Relaxed surfaces of NiV2O6 (Pbcn)

Miller indices refer to the conventional cell with roughly a = 13.2 Å, b = 5.4 Å, c = 4.8 Å. A slab's termination, or an adsorbate's site, needn't be the most stable one. Unless it was free, the lattice is the bulk crystal's, which may come from another functional.

A (010) slab (8 Ni, 48 O and 16 V atoms, net moment 16 μB), relaxed in r2SCAN+rVV10+U:
72
Lattice="4.7748 0 0 0 13.3299 0 0 0 24.42" pbc="T T F"
O 1.789 1.852 6.563
O 0.599 11.478 6.563
O 4.309 3.378 7.336
O 2.736 5.563 7.343
O 4.426 7.767 7.343
O 2.854 9.952 7.336
V 0.945 2.372 7.8
Ni 1.194 6.665 7.753
V 1.443 10.958 7.8
V 3.513 4.566 8.394
V 3.649 8.764 8.394
Ni 3.581 0 8.709
O 0.38 1.016 8.712
O 2.007 12.314 8.712
O 1.992 3.417 8.782
O 0.396 9.912 8.782
O 0.242 5.4 8.871
O 2.146 7.929 8.871
O 2.67 5.404 10.029
O 4.492 7.926 10.029
O 2.829 1.142 10.141
O 4.333 12.188 10.141
O 4.373 3.369 10.17
O 2.79 9.961 10.17
Ni 1.194 0 10.302
V 1.217 4.509 10.457
V 1.17 8.82 10.457
V 3.633 2.174 11.22
V 3.53 11.156 11.22
Ni 3.581 6.665 11.314
O 1.956 3.297 11.507
O 0.463 5.563 11.525
O 1.924 7.767 11.525
O 0.431 10.033 11.507
O 0.291 1.276 11.619
O 2.096 12.054 11.619
O 2.679 1.276 12.801
O 4.484 12.054 12.801
O 4.344 3.297 12.913
O 2.851 5.563 12.895
O 4.312 7.767 12.895
O 2.819 10.033 12.913
Ni 1.194 6.665 13.106
V 1.245 2.174 13.2
V 1.142 11.156 13.2
V 3.605 4.509 13.963
V 3.557 8.82 13.963
Ni 3.581 0 14.118
O 0.442 1.142 14.278
O 1.985 3.369 14.25
O 0.402 9.961 14.25
O 1.946 12.188 14.278
O 0.283 5.404 14.391
O 2.105 7.926 14.391
O 2.629 5.4 15.549
O 4.533 7.929 15.549
O 4.379 3.417 15.638
O 2.783 9.912 15.638
Ni 1.194 0 15.711
O 2.768 1.016 15.708
O 4.395 12.314 15.708
V 1.126 4.566 16.026
V 1.262 8.764 16.026
V 3.332 2.372 16.619
V 3.83 10.958 16.619
Ni 3.581 6.665 16.667
O 1.921 3.378 17.084
O 0.349 5.563 17.077
O 2.039 7.767 17.077
O 0.466 9.952 17.084
O 4.176 1.852 17.857
O 2.986 11.478 17.857

A (310) slab (12 Ni, 72 O and 24 V atoms, net moment 24 μB), relaxed in r2SCAN+rVV10+U:
108
Lattice="4.7748 0 0 0 21.2356 0 0 0 24.2012" pbc="T T F"
O 1.1 4.146 6.53
O 1.288 14.764 6.53
O 1.541 1.419 6.923
O 1.745 9.067 6.892
O 0.847 12.037 6.923
O 0.642 19.685 6.892
V 1.081 2.99 7.614
Ni 1.415 7.389 7.629
V 1.306 13.608 7.614
Ni 0.972 18.007 7.629
V 1.026 10.4 7.695
V 1.361 21.018 7.695
O 2.882 6.261 8.107
O 4.315 9.837 8.124
O 4.28 16.879 8.107
O 2.848 20.455 8.124
O 4.2 2.746 8.172
O 2.962 13.364 8.172
O 0.498 0.106 9.142
O 1.931 3.584 9.086
O 1.889 10.724 9.142
O 0.457 14.201 9.086
O 0.326 7.263 9.213
O 2.062 17.881 9.213
V 3.614 6.369 9.589
V 3.548 16.987 9.589
V 3.544 2.713 9.842
V 3.618 13.33 9.842
O 4.362 4.81 9.9
Ni 3.538 9.93 9.898
O 2.8 15.427 9.9
Ni 3.625 20.548 9.898
O 2.847 1.203 9.992
O 2.684 8.115 10.002
O 4.316 11.821 9.992
O 4.479 18.733 10.002
O 0.261 2.489 10.721
O 1.973 5.856 10.669
O 2.127 13.107 10.721
O 0.415 16.473 10.669
O 0.466 9.367 10.866
O 1.922 19.985 10.866
Ni 1.177 0.674 10.958
V 1.216 4.296 10.953
V 1.23 7.888 10.984
Ni 1.211 11.291 10.958
V 1.171 14.914 10.953
V 1.158 18.506 10.984
O 2.687 3.423 11.44
O 4.476 14.041 11.44
O 4.381 6.973 11.63
O 2.782 17.591 11.63
O 2.85 10.446 11.759
O 4.312 21.064 11.759
O 0.463 4.461 12.443
O 1.924 15.079 12.443
O 1.993 7.934 12.571
O 0.394 18.552 12.571
O 2.088 0.867 12.761
O 0.299 11.484 12.761
Ni 3.598 3.616 13.243
V 3.617 7.019 13.217
V 3.604 10.611 13.248
Ni 3.564 14.234 13.243
V 3.545 17.637 13.217
V 3.559 21.229 13.248
O 2.853 5.54 13.335
O 4.309 16.158 13.335
O 4.514 1.8 13.48
O 4.36 9.052 13.532
O 2.648 12.418 13.48
O 2.802 19.669 13.532
O 1.928 3.086 14.209
O 0.296 6.792 14.2
O 0.459 13.704 14.209
O 2.091 17.409 14.2
Ni 1.15 4.977 14.303
O 1.974 10.098 14.301
Ni 1.237 15.595 14.303
O 0.413 20.715 14.301
V 1.231 1.577 14.359
V 1.156 12.195 14.359
V 1.227 8.538 14.612
V 1.16 19.155 14.612
O 2.713 7.644 14.988
O 4.449 18.262 14.988
O 2.844 0.706 15.116
O 4.277 4.183 15.059
O 4.318 11.324 15.116
O 2.886 14.801 15.059
O 0.574 1.543 16.029
O 1.813 12.161 16.029
O 1.927 5.07 16.077
O 0.495 8.646 16.094
O 0.46 15.688 16.077
O 1.893 19.264 16.094
V 3.413 4.507 16.506
V 3.749 15.125 16.506
V 3.694 1.299 16.587
Ni 3.803 7.518 16.572
V 3.469 11.917 16.587
Ni 3.359 18.136 16.572
O 3.234 2.87 17.279
O 4.133 5.84 17.309
O 3.928 13.488 17.279
O 3.03 16.458 17.309
O 3.675 0.143 17.671
O 3.487 10.761 17.671

A (111) slab (12 Ni, 72 O and 24 V atoms, net moment 24 μB), relaxed in r2SCAN+rVV10+U:
108
Lattice="7.2912 0 0 3.1269 13.8097 0 0 0 25.3791" pbc="T T F"
O 6.951 6.921 7.293
O 9.672 11.953 7.535
O 1.765 2.431 7.713
O 4.935 13.445 7.719
O 7.749 13.734 7.776
Ni 3.092 1.06 7.869
Ni 8.389 8.024 7.891
O 4.409 6.206 7.985
O 7.369 4.485 8.27
V 6.255 5.811 8.363
O 2.581 9.179 8.38
O 7.015 11.288 8.438
V 3.749 12.512 8.432
V 8.254 12.464 8.685
O 6.524 2.242 8.95
O 1.945 6.668 8.965
V 1.017 3.002 9.068
O 4.469 11.053 9.149
O 4.926 4.284 9.179
V 3.292 5.627 9.202
O 7.378 8.882 9.32
O 3.946 1.805 9.491
O 10.104 13.411 9.511
O 2.339 4.174 9.63
V 6.166 10.03 9.585
V 5.285 2.8 9.936
O 6.518 6.485 9.891
V 3.082 9.696 9.859
O 4.854 8.858 9.979
O 9.184 11.054 10.193
O 1.361 1.742 10.265
O 7.654 13.015 10.379
Ni 8.212 7.354 10.599
Ni 3.041 0.624 10.743
O 3.775 6.09 10.791
O 6.928 3.855 10.917
O 2.463 8.592 11.013
O 6.501 10.763 11.057
Ni 0.164 0.458 11.231
Ni 5.309 7.298 11.257
O 4.934 12.999 11.341
O 5.803 1.606 11.476
O 4.256 3.633 11.679
O 1.356 5.74 11.722
V 8.354 11.892 11.71
O 6.974 8.247 11.943
O 3.993 10.522 11.948
V 2.992 4.749 12.052
V 7.297 4.679 12.314
O 9.617 12.803 12.291
V 5.224 11.673 12.367
O 3.356 1.418 12.54
O 6.052 5.811 12.516
O 1.788 3.527 12.673
O 8.63 10.283 12.706
O 7.062 12.392 12.84
O 4.366 7.998 12.864
V 5.194 2.137 13.012
O 0.801 1.007 13.089
V 3.121 9.131 13.065
V 7.426 9.061 13.327
O 6.425 3.288 13.431
O 3.444 5.562 13.436
V 2.064 1.917 13.669
O 9.062 8.069 13.657
O 6.162 10.177 13.7
O 4.615 12.204 13.903
O 5.484 0.811 14.038
Ni 5.109 6.511 14.122
Ni 10.254 13.352 14.148
O 3.917 3.046 14.322
O 7.956 5.218 14.366
O 3.49 9.955 14.462
O 6.643 7.72 14.589
Ni 7.378 13.186 14.636
Ni 2.206 6.455 14.78
O 2.764 0.795 15
O 9.057 12.068 15.114
O 1.234 2.756 15.186
O 5.564 4.952 15.4
V 5.133 11.01 15.443
V 7.336 4.114 15.52
O 3.9 7.324 15.488
O 8.079 9.636 15.749
V 4.252 3.78 15.794
O 0.315 0.399 15.868
O 6.472 12.005 15.888
O 3.04 4.928 16.059
O 5.95 2.756 16.23
V 7.126 8.183 16.177
O 5.492 9.525 16.201
V 9.401 10.808 16.311
O 8.473 7.142 16.414
O 3.894 11.568 16.429
V 2.164 1.346 16.694
V 6.67 1.298 16.947
O 3.403 2.522 16.941
O 7.838 4.631 16.999
V 4.164 7.999 17.016
O 3.049 9.325 17.109
O 6.01 7.604 17.394
Ni 2.029 5.786 17.489
Ni 7.326 12.75 17.51
O 2.669 0.075 17.603
O 5.483 0.365 17.66
O 8.653 11.378 17.666
O 0.746 1.857 17.844
O 3.467 6.888 18.087

A (011) slab (12 Ni, 72 O and 24 V atoms, net moment 24 μB), relaxed in r2SCAN+rVV10+U:
108
Lattice="7.2912 0 0 0 13.3299 0 0 0 26.8792" pbc="T T F"
O 5.892 1.297 7.309
Ni 7.227 13.287 7.643
O 5.969 11.84 7.869
O 1.459 12.098 7.853
O 3.424 10.336 8.045
O 3.36 1.744 8.186
V 5.226 2.055 8.649
O 6.302 3.395 8.832
O 0.679 5.632 8.822
V 4.792 11.097 8.789
O 0.899 0.996 9.011
V 2.007 11.097 9.029
O 0.779 9.881 9.087
Ni 2.177 6.709 9.317
V 2.231 1.996 9.484
O 3.67 7.863 9.523
O 3.839 12.237 9.606
O 3.912 3.261 9.838
O 5.524 9.874 9.838
O 5.586 0.992 9.938
V 7.243 4.652 9.948
O 1.295 3.368 10.072
O 5.446 5.362 10.055
Ni 7.278 0.073 10.53
O 1.131 7.781 10.54
V 7.212 8.961 10.504
O 1.428 12.015 10.57
O 2.881 5.563 10.725
V 4.244 4.546 10.907
V 4.125 8.7 10.872
O 2.951 10.09 10.854
O 2.711 1.23 10.982
Ni 4.346 0.039 11.169
O 5.901 7.926 11.165
O 0.234 5.46 11.471
O 6.013 12.208 11.531
O 5.861 3.305 11.615
O 0.263 10.009 11.771
O 0.347 1.355 11.969
Ni 1.888 6.541 12.116
O 3.475 7.869 12.213
V 2.106 11.252 12.158
O 3.211 3.363 12.42
V 1.977 2.165 12.55
O 3.385 12.246 12.524
O 4.75 5.376 12.665
Ni 6.319 6.619 12.676
O 5.027 9.97 12.685
O 5.035 1.059 12.762
V 6.257 2.239 12.815
V 6.289 11.183 12.849
O 0.832 12.006 13.143
O 0.671 7.721 13.18
O 0.752 3.232 13.415
O 2.367 9.897 13.465
O 2.448 1.056 13.699
O 2.287 5.341 13.736
V 4.121 4.518 14.031
O 5.376 7.724 14.117
V 4.154 8.904 14.065
O 5.384 3.305 14.194
O 5.661 12.041 14.214
Ni 4.092 13.284 14.203
V 1.142 8.83 14.329
O 7.026 5.581 14.355
O 7.199 10.028 14.459
O 6.936 1.204 14.666
V 1.014 4.587 14.721
Ni 1.232 13.206 14.763
O 2.772 8.02 14.91
O 2.857 3.344 15.108
O 4.398 5.543 15.348
O 4.55 9.97 15.264
O 2.886 12.125 15.408
O 4.51 1.261 15.714
Ni 6.065 6.704 15.71
O 0.409 7.895 15.897
V 6.286 2.035 16.007
O 0.169 3.425 16.025
V 6.166 11.21 15.972
O 0.238 12.228 16.154
O 1.989 1.116 16.339
O 1.691 5.35 16.309
Ni 3.133 6.738 16.349
V 3.199 2.296 16.376
O 1.824 10.033 16.807
O 4.965 12.027 16.825
O 4.825 7.656 16.942
V 3.167 11.317 16.931
O 4.887 3.209 17.041
O 6.498 9.926 17.041
O 6.571 5.572 17.273
O 6.74 1.198 17.356
V 0.889 8.661 17.395
Ni 0.943 0.044 17.563
O 2.341 3.216 17.793
V 1.112 4.432 17.85
O 2.221 7.661 17.869
O 4.109 10.06 18.047
V 5.618 4.432 18.091
O 2.441 12.297 18.057
V 5.185 8.72 18.23
O 7.051 8.409 18.693
O 6.986 3.671 18.834
O 4.441 5.176 19.01
O 1.661 5.433 19.026
Ni 3.184 6.622 19.236
O 4.518 7.962 19.57

A (100) slab (4 Ni, 24 O and 8 V atoms, net moment 8 μB), relaxed in r2SCAN+rVV10+U:
36
Lattice="4.7748 0 0 0 5.5102 0 0 0 27.7864" pbc="T T F"
O 2.016 2.317 7.337
O 4.403 3.193 7.337
V 3.273 2.134 8.479
V 0.885 3.377 8.479
O 2.881 0.687 9.33
O 0.494 4.823 9.33
O 0.283 2.126 9.456
O 2.67 3.385 9.456
Ni 1.253 0.792 10.554
Ni 3.641 4.719 10.554
O 4.365 0.7 11.674
O 1.978 4.811 11.674
O 2.135 2.144 11.841
O 4.523 3.366 11.841
V 3.592 1.77 12.72
V 1.205 3.74 12.72
O 0.49 2.037 13.838
O 2.878 3.474 13.838
O 2.878 0.718 13.949
O 0.49 4.792 13.949
V 1.205 0.985 15.066
V 3.592 4.525 15.066
O 4.523 0.611 15.945
O 2.135 4.899 15.945
O 1.978 2.055 16.112
O 4.365 3.455 16.112
Ni 3.641 1.963 17.233
Ni 1.253 3.547 17.233
O 2.67 0.63 18.331
O 0.283 4.881 18.331
O 0.494 2.068 18.456
O 2.881 3.442 18.456
V 0.885 0.622 19.307
V 3.273 4.889 19.307
O 4.403 0.438 20.449
O 2.016 5.072 20.449

A (010) slab (12 Ni, 72 O and 24 V atoms, net moment 24 μB), relaxed in r2SCAN+rVV10+U with the first 54 atoms held:
108
Lattice="4.7748 0 0 0 13.3299 0 0 0 29.9302" pbc="T T F"
V 3.609 2.156 11.215
V 3.553 11.174 11.215
Ni 3.581 6.665 11.316
O 1.957 3.281 11.482
O 0.474 5.56 11.524
O 1.914 7.77 11.524
O 0.43 10.049 11.482
O 0.297 1.281 11.63
O 2.09 12.049 11.63
O 2.685 1.281 12.79
O 4.478 12.049 12.79
O 4.345 3.281 12.938
O 2.861 5.56 12.896
O 4.301 7.77 12.896
O 2.818 10.049 12.938
Ni 1.194 6.665 13.104
V 1.222 2.156 13.205
V 1.166 11.174 13.205
V 3.609 4.509 13.97
V 3.553 8.821 13.97
Ni 3.581 0 14.071
O 1.957 3.384 14.237
O 0.43 9.946 14.237
O 0.474 1.105 14.279
O 1.914 12.225 14.279
O 0.297 5.384 14.385
O 2.09 7.946 14.385
O 2.685 5.384 15.545
O 4.478 7.946 15.545
O 2.861 1.105 15.651
O 4.345 3.384 15.693
O 2.818 9.946 15.693
O 4.301 12.225 15.651
Ni 1.194 0 15.859
V 1.222 4.509 15.96
V 1.166 8.821 15.96
V 3.609 2.156 16.725
V 3.553 11.174 16.725
Ni 3.581 6.665 16.826
O 1.957 3.281 16.993
O 0.474 5.56 17.034
O 1.914 7.77 17.034
O 0.43 10.049 16.993
O 0.297 1.281 17.14
O 2.09 12.049 17.14
O 2.685 1.281 18.3
O 4.478 12.049 18.3
O 4.345 3.281 18.448
O 2.861 5.56 18.406
O 4.301 7.77 18.406
O 2.818 10.049 18.448
Ni 1.194 6.665 18.614
V 1.222 2.156 18.715
V 1.166 11.174 18.715
O 1.789 1.841 6.559
O 0.598 11.489 6.559
O 4.307 3.377 7.333
O 2.737 5.564 7.344
O 4.426 7.766 7.344
O 2.855 9.953 7.333
V 0.944 2.37 7.793
Ni 1.194 6.665 7.756
V 1.443 10.96 7.793
V 3.512 4.564 8.394
V 3.65 8.766 8.394
Ni 3.581 0 8.68
O 0.381 1.017 8.709
O 2.007 12.313 8.709
O 1.991 3.414 8.774
O 0.396 9.916 8.774
O 0.243 5.396 8.87
O 2.145 7.934 8.87
O 2.67 5.4 10.027
O 4.492 7.93 10.027
O 2.831 1.127 10.125
O 4.331 12.203 10.125
O 4.364 3.363 10.178
O 2.798 9.967 10.178
Ni 1.194 0 10.302
V 1.214 4.502 10.452
V 1.174 8.828 10.452
V 3.601 4.502 19.479
V 3.561 8.828 19.479
Ni 3.581 0 19.629
O 0.444 1.127 19.806
O 1.977 3.363 19.752
O 0.411 9.967 19.752
O 1.943 12.203 19.806
O 0.283 5.4 19.903
O 2.105 7.93 19.903
O 2.63 5.396 21.06
O 4.532 7.934 21.06
O 2.768 1.017 21.221
O 4.379 3.414 21.156
O 2.784 9.916 21.156
O 4.394 12.313 21.221
Ni 1.194 0 21.25
V 1.124 4.564 21.536
V 1.263 8.766 21.536
V 3.332 2.37 22.137
V 3.83 10.96 22.137
Ni 3.581 6.665 22.174
O 1.92 3.377 22.597
O 0.349 5.564 22.586
O 2.038 7.766 22.586
O 0.468 9.953 22.597
O 4.176 1.841 23.371
O 2.986 11.489 23.371
